Relaxed structures from a DFT study of Mg on Si's site next to P on Si's site in SiO2 (P3221)

They can include metastable forms, forms that only their symmetry keeps from distorting, and reference structures, such as a clean host or a free molecule. Many lattices were held, and may come from another functional. Learned potentials proposed many of the starting structures, and made any amorphous part.

A supercell with the defect (1 Mg, 96 O, 1 P and 46 Si atoms, net moment 1 μB), relaxed in HSE06:
144
Lattice="-12.2981 4.2602 0 -2.4596 -12.7805 0 7.3788 4.2602 10.8321" pbc="T T T"
Si -6.032 -10.531 0.024
Si -8.479 -6.279 0.039
Si -11.029 -2.027 0.002
Mg -13.401 -5.952 0.095
O -2.19 -6.003 0.573
O -12.008 2.456 0.59
O -7.091 2.502 0.645
O -4.589 -10.332 0.684
O -7.039 -6.001 0.673
O -11.616 -5.869 0.738
O -4.64 -1.79 0.658
O -9.589 -1.743 0.672
O -12.034 -2.551 1.145
O -7.113 -2.489 1.139
O -9.548 1.712 1.138
O -4.597 -6.749 1.156
O -2.178 -2.495 1.168
O -4.621 1.765 1.155
O -2.124 -11.143 1.345
O -9.404 -6.8 1.322
Si -1.21 -6.535 1.738
P -10.835 -6.477 1.833
Si -6.033 -6.525 1.83
Si -3.637 -2.287 1.821
Si -8.554 -2.235 1.801
Si -11.003 2.014 1.763
Si -6.071 2.004 1.798
Si -3.587 -10.857 1.859
O -1.736 -7.908 2.4
O -11.414 -7.797 2.388
O -9.048 -3.637 2.442
O -6.604 0.629 2.441
O -6.572 -7.908 2.451
O -4.137 -3.671 2.479
O 0.77 -3.578 2.489
O -1.772 0.585 2.502
O 1.413 -1.034 2.822
O -1.104 -5.397 2.887
O -6.003 3.133 2.95
O -3.591 -9.697 3.017
O -5.993 -5.422 3.007
O -3.61 -1.189 3.001
O -8.473 -1.13 2.971
O -10.735 -5.537 3.063
Si -9.984 4.342 3.52
Si -7.506 -8.533 3.609
Si -2.644 -8.532 3.583
Si -0.176 -4.285 3.586
Si -7.528 0.012 3.611
Si -9.88 -4.265 3.659
Si -5.067 -4.273 3.653
Si -2.682 -0.045 3.653
O -3.55 -7.367 4.233
O 1.419 1.224 4.183
O -8.435 -7.386 4.26
O -10.902 -3.207 4.287
O -1.116 -3.182 4.288
O -6.008 -3.135 4.298
O -3.621 1.077 4.32
O -8.452 1.159 4.259
O -9.055 3.687 4.648
O 0.774 -4.952 4.706
O -6.582 -0.622 4.747
O -1.671 -9.096 4.752
O -8.919 -4.861 4.793
O -4.152 -4.894 4.831
O -1.745 -0.682 4.807
O -4.113 3.615 4.761
Si -8.489 -6.281 5.432
Si -3.611 -6.29 5.427
Si 1.312 -6.293 5.405
Si -1.194 -2.054 5.437
Si -6.083 -1.986 5.434
Si -3.654 2.229 5.444
Si -8.539 2.337 5.359
Si 1.302 2.299 5.386
O -9.536 -1.759 6.041
O -7.087 2.693 5.96
O -7.039 -6.084 6.089
O -2.161 -6.03 6.079
O 0.258 -1.775 6.069
O -4.623 -1.745 6.077
O -2.205 2.437 6.113
O 2.75 2.523 6.051
O 2.742 -2.386 6.522
O 0.284 1.749 6.51
O -4.593 -6.851 6.584
O 0.308 -6.769 6.57
O -2.186 -2.571 6.606
O -7.085 -2.442 6.61
O -4.695 1.791 6.59
O -7.087 6.044 6.556
Si -6.179 2.068 7.147
Si -6.048 -6.631 7.232
Si -1.136 -6.513 7.227
Si -3.632 -2.258 7.235
Si 1.303 -2.21 7.22
Si -1.142 1.97 7.229
Si 3.759 2.028 7.211
Si -8.548 -2.202 7.25
O -6.879 0.711 7.61
O -1.641 -7.892 7.881
O 3.25 -7.864 7.873
O -4.21 -3.618 7.892
O 0.81 -3.588 7.9
O -1.601 0.587 7.922
O 3.245 0.652 7.867
O -4.153 4.787 7.865
O -5.96 -5.532 8.411
O -1.042 -5.381 8.375
O 3.759 -5.344 8.401
O -3.516 -1.15 8.396
O 1.351 -1.077 8.367
O -6.093 3.108 8.381
O -1.039 3.109 8.37
O 3.833 3.155 8.357
Si 2.316 -8.501 9.021
Si -5.082 -4.347 9.024
Si -0.098 -4.262 9.049
Si 2.288 0.056 9.025
Si -7.627 0.156 8.95
Si -5.127 4.217 9.027
Si -0.132 4.266 9.023
Si -2.578 -0.022 9.055
O 3.653 -2.956 9.518
O -6.086 -3.164 9.59
O 1.336 1.211 9.624
O -1.085 5.414 9.637
O 1.374 -7.381 9.684
O -3.5 1.135 9.669
O -6.046 5.382 9.652
O -1.069 -3.169 9.752
O -6.586 -0.187 10.06
O -4.159 -4.884 10.223
O 0.839 -4.886 10.198
O -1.689 -0.67 10.245
O 3.175 -0.524 10.242
O -4.202 3.603 10.196
O 5.697 3.622 10.169
O 0.778 3.684 10.222
Si 3.717 -1.953 10.777
Si 6.193 2.239 10.816
Si 1.286 2.282 10.83
Si -1.158 6.495 10.83
